Relaxed surfaces of YCrS3 (Pnma)

Miller indices refer to the conventional cell with roughly a = 6.8 Å, b = 9.0 Å, c = 6.1 Å. A slab's termination, or an adsorbate's site, needn't be the most stable one. Unless it was free, the lattice is the bulk crystal's, which may come from another functional.

A (121) slab (32 Cr, 96 S and 32 Y atoms), relaxed in r2SCAN+rVV10:
160
Lattice="15.2742 0 0 5.328 15.3719 0 0 0 27.5091" pbc="T T F"
S 4.242 0.067 7.57
S 14.543 7.753 7.57
S 13.562 1.678 7.738
S 9.376 4.401 7.719
S 8.589 9.364 7.738
S 4.403 12.087 7.719
S 3.098 6.267 7.81
S 13.399 13.953 7.81
S 6.227 5.45 8.106
S 16.528 13.136 8.106
Y 8.546 6.808 8.709
Y 18.847 14.494 8.709
Y 11.298 2.822 8.828
Y 6.325 10.508 8.828
S 1.65 1.848 8.937
S 13.175 4.806 8.865
S 11.951 9.534 8.937
S 8.201 12.492 8.865
Cr 7.557 3.687 8.997
Cr 12.893 7.294 8.98
Cr 17.858 11.373 8.997
Cr 7.92 14.98 8.98
Cr 14.882 3.105 9.053
Cr 4.812 7.05 9.14
Cr 9.909 10.791 9.053
Cr 15.113 14.736 9.14
Y 3.331 3.974 9.25
Y 16.517 7.623 9.267
Y 13.632 11.66 9.25
Y 11.544 15.309 9.267
S 8.727 1.572 9.415
S 3.754 9.258 9.415
S 5.601 2.582 9.905
S 15.902 10.268 9.905
S 16.182 5.035 10.163
S 10.761 6.716 10.213
S 11.209 12.721 10.163
S 5.788 14.402 10.213
S 11.704 0.345 10.29
S 6.731 8.031 10.29
S 8.033 4.87 10.91
S 18.334 12.556 10.91
S 4.275 5.816 10.958
S 13.987 7.601 10.972
S 14.576 13.502 10.958
S 9.014 15.287 10.972
S 14.335 2.421 11.171
S 9.362 10.107 11.171
S 11.076 3.511 11.403
S 6.103 11.197 11.403
Y 13.553 4.953 11.628
Y 8.58 12.638 11.628
Y 1.23 0.972 11.871
Y 11.531 8.658 11.871
S 2.906 3.123 12.034
S 13.207 10.809 12.034
S 6.776 0.197 12.082
Cr 4.895 1.693 12.059
S 17.077 7.883 12.082
Cr 15.196 9.379 12.059
Cr 12.349 1.621 12.229
Y 8.437 2.363 12.152
Cr 2.243 5.506 12.165
Cr 9.963 5.545 12.185
Cr 7.376 9.307 12.229
Y 18.738 10.049 12.152
Cr 4.99 13.231 12.185
Cr 12.544 13.192 12.165
Y 6.307 6.063 12.701
Y 16.608 13.748 12.701
S 8.72 7.453 13.01
S 19.021 15.139 13.01
S 10.355 0.816 13.316
S 6.06 3.403 13.306
S 5.382 8.502 13.316
S 16.361 11.089 13.306
S 11.897 6.272 13.379
S 6.924 13.958 13.379
S 15.578 5.081 13.473
S 10.605 12.767 13.473
S 9.276 4.165 14.038
S 4.302 11.851 14.038
S 12.961 2.971 14.131
S 7.988 10.657 14.131
S 4.183 0.754 14.185
S 3.525 5.843 14.208
S 14.484 8.44 14.185
S 13.826 13.529 14.208
S 0.848 1.802 14.489
S 11.15 9.488 14.489
Y 3.267 3.182 14.804
Y 13.568 10.868 14.804
Cr 7.342 3.763 15.345
Y 16.408 6.892 15.338
Cr 12.489 7.642 15.295
Cr 17.643 11.449 15.345
Y 11.435 14.578 15.338
Cr 7.516 15.328 15.295
S 7.762 1.372 15.443
Cr 14.874 3.713 15.351
Cr 4.682 7.584 15.435
S 18.063 9.058 15.443
Cr 9.901 11.399 15.351
Cr 14.983 15.27 15.435
S 6.664 6.127 15.467
S 16.965 13.813 15.467
Y 13.313 0.59 15.634
Y 8.34 8.276 15.634
Y 11.298 4.297 15.877
Y 6.325 11.983 15.877
S 13.766 5.739 16.099
S 8.793 13.425 16.099
S 10.508 6.832 16.334
S 5.535 14.518 16.334
S 10.867 1.65 16.552
S 5.299 3.435 16.551
S 1.549 4.383 16.597
S 5.893 9.336 16.552
S 15.6 11.121 16.551
S 11.85 12.069 16.597
S 2.856 1.235 17.204
S 13.157 8.921 17.204
S 14.093 2.53 17.306
S 8.664 4.215 17.35
S 9.12 10.216 17.306
S 18.965 11.901 17.35
S 3.974 6.671 17.601
S 14.275 14.357 17.601
S 16.108 7.667 18.084
S 11.134 15.353 18.084
Y 8.349 1.623 18.255
Y 6.233 5.267 18.261
Y 3.376 9.309 18.255
Y 16.534 12.953 18.261
Cr 4.766 2.211 18.376
Cr 15.067 9.897 18.376
Cr 11.97 1.969 18.537
Cr 2.021 5.572 18.513
Cr 9.965 6.161 18.45
Cr 6.997 9.655 18.537
Cr 12.322 13.258 18.513
Cr 4.992 13.847 18.45
S 11.667 4.459 18.634
S 7.914 7.388 18.575
S 6.694 12.145 18.634
S 18.215 15.074 18.575
Y 13.557 6.431 18.675
Y 8.584 14.117 18.675
Y 1.046 2.451 18.798
Y 11.347 10.137 18.798
S 3.353 3.804 19.415
S 13.654 11.49 19.415
S 6.483 2.972 19.702
S 16.784 10.658 19.702
S 15.475 4.852 19.788
S 11.289 7.578 19.762
S 10.502 12.538 19.788
S 6.316 15.264 19.762
S 10.316 1.531 19.954
S 5.343 9.217 19.954

A (121) slab (32 Cr, 96 S and 32 Y atoms), relaxed in r2SCAN+rVV10:
160
Lattice="15.2742 0 0 5.328 15.3719 0 0 0 28.7373" pbc="T T F"
S 15.944 4.749 7.71
S 10.971 12.435 7.71
S 12.947 2.893 8.335
S 7.974 10.579 8.335
S 3.974 0.988 8.381
S 3.515 6.074 8.376
S 14.275 8.674 8.381
S 13.817 13.76 8.376
S 0.665 1.685 8.753
S 10.966 9.371 8.753
Y 2.815 3.46 8.879
Y 13.116 11.146 8.879
Y 16.283 6.927 9.234
Y 11.31 14.613 9.234
S 7.862 1.505 9.406
S 18.163 9.191 9.406
Cr 14.85 3.747 9.477
S 6.749 6.103 9.537
Cr 9.877 11.433 9.477
S 17.05 13.789 9.537
Cr 2.219 0.181 9.651
Cr 4.734 7.41 9.702
Cr 12.52 7.867 9.651
Cr 15.035 15.096 9.702
Y 13.427 0.659 9.847
Cr 7.19 3.735 9.796
Y 8.454 8.345 9.847
Cr 17.492 11.421 9.796
Y 11.608 4.134 10.23
S 13.746 5.835 10.206
Y 6.634 11.82 10.23
S 8.773 13.521 10.206
S 10.535 6.63 10.454
S 5.562 14.316 10.454
S 10.92 1.596 10.834
S 5.183 3.408 10.782
S 5.947 9.282 10.834
S 15.484 11.094 10.782
S 16.766 4.506 10.945
S 11.793 12.192 10.945
S 14.115 2.586 11.532
S 8.676 4.089 11.468
S 9.142 10.272 11.532
S 18.977 11.775 11.468
S 2.686 1.32 11.573
S 12.987 9.006 11.573
S 4.102 6.677 11.774
S 14.403 14.363 11.774
S 5.816 0.079 11.913
S 16.117 7.765 11.913
Y 8.245 1.476 12.267
Y 3.272 9.162 12.267
Y 6.2 5.209 12.561
Y 16.501 12.894 12.561
Cr 4.636 2.065 12.733
Cr 9.793 5.92 12.676
S 7.883 7.364 12.676
Cr 14.937 9.751 12.733
Cr 4.82 13.606 12.676
S 18.184 15.05 12.676
Cr 12.23 2.02 12.833
Cr 2.104 5.869 12.799
Cr 7.257 9.706 12.833
Cr 12.405 13.555 12.799
S 11.689 4.419 12.91
Y 13.421 6.589 12.891
S 6.716 12.105 12.91
Y 8.448 14.275 12.891
Y 0.939 2.637 13.232
Y 11.24 10.323 13.232
S 3.416 3.997 13.6
S 13.717 11.683 13.6
S 15.42 5.094 13.948
S 10.963 7.653 13.895
S 10.447 12.78 13.948
S 5.989 15.339 13.895
S 6.563 2.818 13.964
S 16.865 10.504 13.964
S 10.249 1.58 14.104
S 5.276 9.266 14.104
S 3.966 0.778 14.637
S 14.267 8.464 14.637
S 13.558 2.395 14.848
S 9.067 4.962 14.774
S 2.679 7.239 14.762
S 8.585 10.081 14.848
S 19.368 12.648 14.774
S 12.98 14.925 14.762
S 5.809 6.057 15.131
S 16.11 13.743 15.131
Y 8.296 7.411 15.51
Y 18.597 15.097 15.51
Y 11.076 3.472 15.823
S 12.817 5.638 15.819
Y 6.103 11.157 15.823
S 7.844 13.324 15.819
Cr 1.989 0.368 15.905
Cr 7.108 4.196 15.947
Cr 12.291 8.054 15.905
Cr 17.409 11.882 15.947
Cr 9.561 0.306 16.03
Cr 4.588 7.992 16.03
S 1.346 2.694 16.074
Cr 14.713 4.159 16.052
S 11.647 10.38 16.074
Cr 9.74 11.845 16.052
Y 3.046 4.85 16.164
Y 13.347 12.536 16.164
Y 5.973 0.887 16.472
Y 16.274 8.573 16.472
S 8.392 2.293 16.81
S 18.693 9.979 16.81
S 5.123 3.367 16.963
S 15.424 11.053 16.963
S 11.53 1.069 17.152
S 10.402 7.459 17.205
S 6.557 8.755 17.152
S 5.429 15.145 17.205
S 15.873 5.955 17.255
S 10.9 13.641 17.255
S 7.738 5.534 17.8
S 18.039 13.22 17.8
S 3.286 0.766 17.92
S 13.587 8.452 17.92
S 4.063 6.637 17.964
S 14.364 14.323 17.964
S 13.968 3.439 18.293
S 8.995 11.125 18.293
S 10.743 4.213 18.506
Y 12.869 5.917 18.5
S 5.77 11.899 18.506
Y 7.896 13.603 18.5
Y 0.763 1.704 18.888
Y 11.064 9.39 18.888
Cr 4.491 2.643 19.041
Cr 17.329 6.301 18.955
Cr 14.792 10.328 19.041
Cr 12.356 13.987 18.955
Cr 11.979 2.195 19.096
Cr 7.006 9.881 19.096
S 2.481 3.946 19.233
S 12.782 11.632 19.233
S 6.353 0.86 19.301
Cr 9.651 6.302 19.266
S 16.654 8.546 19.301
Cr 19.952 13.988 19.266
Y 8.223 3.113 19.499
Y 18.524 10.799 19.499
Y 6.418 6.58 19.872
Y 16.719 14.266 19.872
S 13.533 0.671 19.962
S 8.56 8.357 19.962
S 10.226 1.371 20.359
S 5.721 3.957 20.378
S 11.546 7.149 20.411
S 5.253 9.057 20.359
S 16.022 11.643 20.378
S 6.573 14.835 20.411
S 8.562 5.292 21.031
S 18.863 12.978 21.031

A (101) slab (24 Cr, 72 S and 24 Y atoms), relaxed in r2SCAN+rVV10:
120
Lattice="9.0212 0 0 0 18.309 0 0 0 29.0721" pbc="T T F"
S 0.521 5.516 7.665
S 3.99 5.516 7.665
S 0.521 14.671 7.665
S 3.99 14.671 7.665
Y 2.255 7.498 8.284
Y 2.255 16.652 8.284
Y 2.255 3.839 8.7
Y 2.255 12.994 8.7
S 2.255 1.067 8.965
S 2.255 10.221 8.965
S 4.943 8.126 9.288
S 8.589 8.126 9.288
S 4.943 17.28 9.288
S 8.589 17.28 9.288
S 6.766 5.169 9.491
S 6.766 14.324 9.491
Cr 4.58 5.827 9.942
Cr 8.952 5.827 9.942
Cr 4.58 14.982 9.942
Cr 8.952 14.982 9.942
Cr 0.056 1.087 10.119
Cr 4.454 1.087 10.119
Cr 0.056 10.241 10.119
Cr 4.454 10.241 10.119
S 6.766 1.578 10.515
S 2.255 6.262 10.531
S 6.766 10.732 10.515
S 2.255 15.416 10.531
S 0.405 3.426 10.627
S 4.105 3.426 10.627
S 0.405 12.581 10.627
S 4.105 12.581 10.627
Y 6.766 8.138 11.459
Y 6.766 17.293 11.459
Y 6.766 3.989 11.877
Y 6.766 13.144 11.877
S 0.569 0.36 12.234
S 3.942 0.36 12.234
S 0.569 9.514 12.234
S 3.942 9.514 12.234
S 5.025 6.225 12.32
S 8.506 6.225 12.32
S 5.025 15.38 12.32
S 8.506 15.38 12.32
Y 2.255 2.624 12.584
Y 2.255 11.778 12.584
Y 2.255 7.456 12.947
Y 2.255 16.611 12.947
S 2.255 4.968 13.846
S 2.255 14.122 13.846
S 5.034 3.079 13.888
S 8.498 3.079 13.888
S 5.034 12.233 13.888
S 8.498 12.233 13.888
S 6.766 0.097 14.029
S 6.766 9.252 14.029
Cr 0.017 0.782 14.55
Cr 4.493 0.782 14.55
Cr 0.007 5.356 14.532
Cr 4.504 5.356 14.532
Cr 0.017 9.936 14.55
Cr 4.493 9.936 14.55
Cr 0.007 14.51 14.532
Cr 4.504 14.51 14.532
S 2.255 1.501 15.056
S 2.255 10.656 15.056
S 6.766 5.753 15.201
S 0.527 7.651 15.167
S 3.983 7.651 15.167
S 6.766 14.908 15.201
S 0.527 16.805 15.167
S 3.983 16.805 15.167
Y 6.766 3.274 16.099
Y 6.766 12.429 16.099
Y 6.766 8.101 16.462
Y 6.766 17.255 16.462
S 0.517 4.523 16.746
S 3.994 4.523 16.746
S 0.517 13.677 16.746
S 3.994 13.677 16.746
S 5.096 1.214 16.844
S 8.436 1.214 16.844
S 5.096 10.369 16.844
S 8.436 10.369 16.844
Y 2.255 6.754 17.186
Y 2.255 15.909 17.186
Y 2.255 2.615 17.624
Y 2.255 11.769 17.624
S 4.915 7.309 18.418
S 8.617 7.309 18.418
S 4.915 16.463 18.418
S 8.617 16.463 18.418
S 2.255 0.002 18.55
S 6.766 4.474 18.523
S 2.255 9.156 18.55
S 6.766 13.628 18.523
Cr 4.559 0.489 18.964
Cr 8.973 0.489 18.964
Cr 4.559 9.644 18.964
Cr 8.973 9.644 18.964
Cr 0.073 4.914 19.119
Cr 4.437 4.914 19.119
Cr 0.073 14.069 19.119
Cr 4.437 14.069 19.119
S 2.255 5.57 19.578
S 2.255 14.725 19.578
S 0.417 2.617 19.769
S 4.094 2.617 19.769
S 0.417 11.771 19.769
S 4.094 11.771 19.769
S 6.766 0.505 20.123
S 6.766 9.66 20.123
Y 6.766 6.895 20.348
Y 6.766 16.049 20.348
Y 6.766 3.24 20.77
Y 6.766 12.394 20.77
S 5.029 5.229 21.391
S 8.503 5.229 21.391
S 5.029 14.384 21.391
S 8.503 14.384 21.391

A (001) slab (8 Cr, 24 S and 8 Y atoms), relaxed in r2SCAN+rVV10:
40
Lattice="6.7694 0 0 0 9.0212 0 0 0 26.7239" pbc="T T F"
S 5.566 0.251 7.662
S 5.566 4.259 7.662
S 3.498 6.766 8.068
Y 0.333 2.255 8.66
Cr 3.622 4.546 8.873
Y 6.062 6.766 8.882
Cr 3.622 8.985 8.873
S 3.054 2.255 9.233
S 1.28 4.989 9.801
S 1.28 8.543 9.801
S 4.674 5.039 10.838
S 4.674 8.493 10.838
S 6.527 2.255 11.157
Y 2.646 6.766 11.482
Cr 0.037 4.531 11.841
Cr 0.037 9.001 11.841
Y 3.983 2.255 11.965
S 0.246 6.766 12.664
S 2.094 0.539 12.928
S 2.094 3.972 12.928
S 5.478 0.539 13.796
S 5.478 3.972 13.796
S 3.63 6.766 14.06
Y 0.598 2.255 14.76
Cr 3.421 4.531 14.883
Cr 3.421 9 14.883
Y 6.031 6.766 15.242
S 3.142 2.255 15.567
S 1.289 5.038 15.886
S 1.289 8.494 15.886
S 4.665 4.989 16.923
S 4.665 8.543 16.923
S 6.438 2.255 17.492
Y 2.677 6.766 17.843
Cr 0.237 4.547 17.851
Cr 0.237 8.985 17.851
Y 3.717 2.255 18.064
S 0.112 6.766 18.657
S 2.18 0.251 19.062
S 2.18 4.26 19.062

A (100) slab (16 Cr, 48 S and 16 Y atoms), relaxed in r2SCAN+rVV10:
80
Lattice="9.0212 0 0 0 12.3255 0 0 0 27.9885" pbc="T T F"
S 0.24 5.17 7.78
S 4.27 5.17 7.78
S 0.24 11.333 7.78
S 4.27 11.333 7.78
S 2.255 2.447 8.499
S 2.255 8.61 8.499
Y 6.766 5.887 8.722
Y 6.766 12.05 8.722
S 6.766 3.281 8.777
S 6.766 9.444 8.777
Cr 0.163 3.258 9.052
Cr 4.348 3.258 9.052
Cr 0.163 9.42 9.052
Cr 4.348 9.42 9.052
Y 2.255 6.039 9.45
Y 2.255 12.202 9.45
S 4.955 1.152 10.248
S 8.577 1.152 10.248
S 4.955 7.314 10.248
S 8.577 7.314 10.248
S 0.556 4.196 11.097
S 3.954 4.196 11.097
S 0.556 10.358 11.097
S 3.954 10.358 11.097
Y 6.766 2.792 11.554
Y 6.766 8.955 11.554
S 2.255 0.83 12.037
S 2.255 6.993 12.037
Cr 0.05 0.04 12.301
Cr 4.461 0.04 12.301
S 6.766 5.399 12.336
Cr 0.05 6.203 12.301
Cr 4.461 6.203 12.301
S 6.766 11.562 12.336
Y 2.255 3.294 13.086
Y 2.255 9.457 13.086
S 5.036 2.019 13.559
S 8.496 2.019 13.559
S 5.036 8.181 13.559
S 8.496 8.181 13.559
S 0.522 5.089 14.415
S 3.989 5.089 14.415
S 0.522 11.252 14.415
S 3.989 11.252 14.415
Y 6.766 0.212 14.881
Y 6.766 6.375 14.881
S 2.255 2.316 15.653
Cr 4.544 3.125 15.693
Cr 8.988 3.125 15.693
S 2.255 8.479 15.653
Cr 4.544 9.288 15.693
Cr 8.988 9.288 15.693
S 6.766 3.904 15.947
S 6.766 10.067 15.947
Y 2.255 5.874 16.42
Y 2.255 12.036 16.42
S 5.059 1.098 16.868
S 8.473 1.098 16.868
S 5.059 7.261 16.868
S 8.473 7.261 16.868
S 0.445 4.236 17.729
S 4.066 4.236 17.729
S 0.445 10.399 17.729
S 4.066 10.399 17.729
Y 6.766 2.961 18.52
Y 6.766 9.124 18.52
Cr 4.671 0.177 18.935
Cr 8.861 0.177 18.935
Cr 4.671 6.34 18.935
Cr 8.861 6.34 18.935
S 2.255 0.193 19.206
Y 2.255 2.802 19.245
S 2.255 6.356 19.206
Y 2.255 8.965 19.245
S 6.766 5.525 19.488
S 6.766 11.688 19.488
S 4.753 2.099 20.19
S 8.779 2.099 20.19
S 4.753 8.262 20.19
S 8.779 8.262 20.19
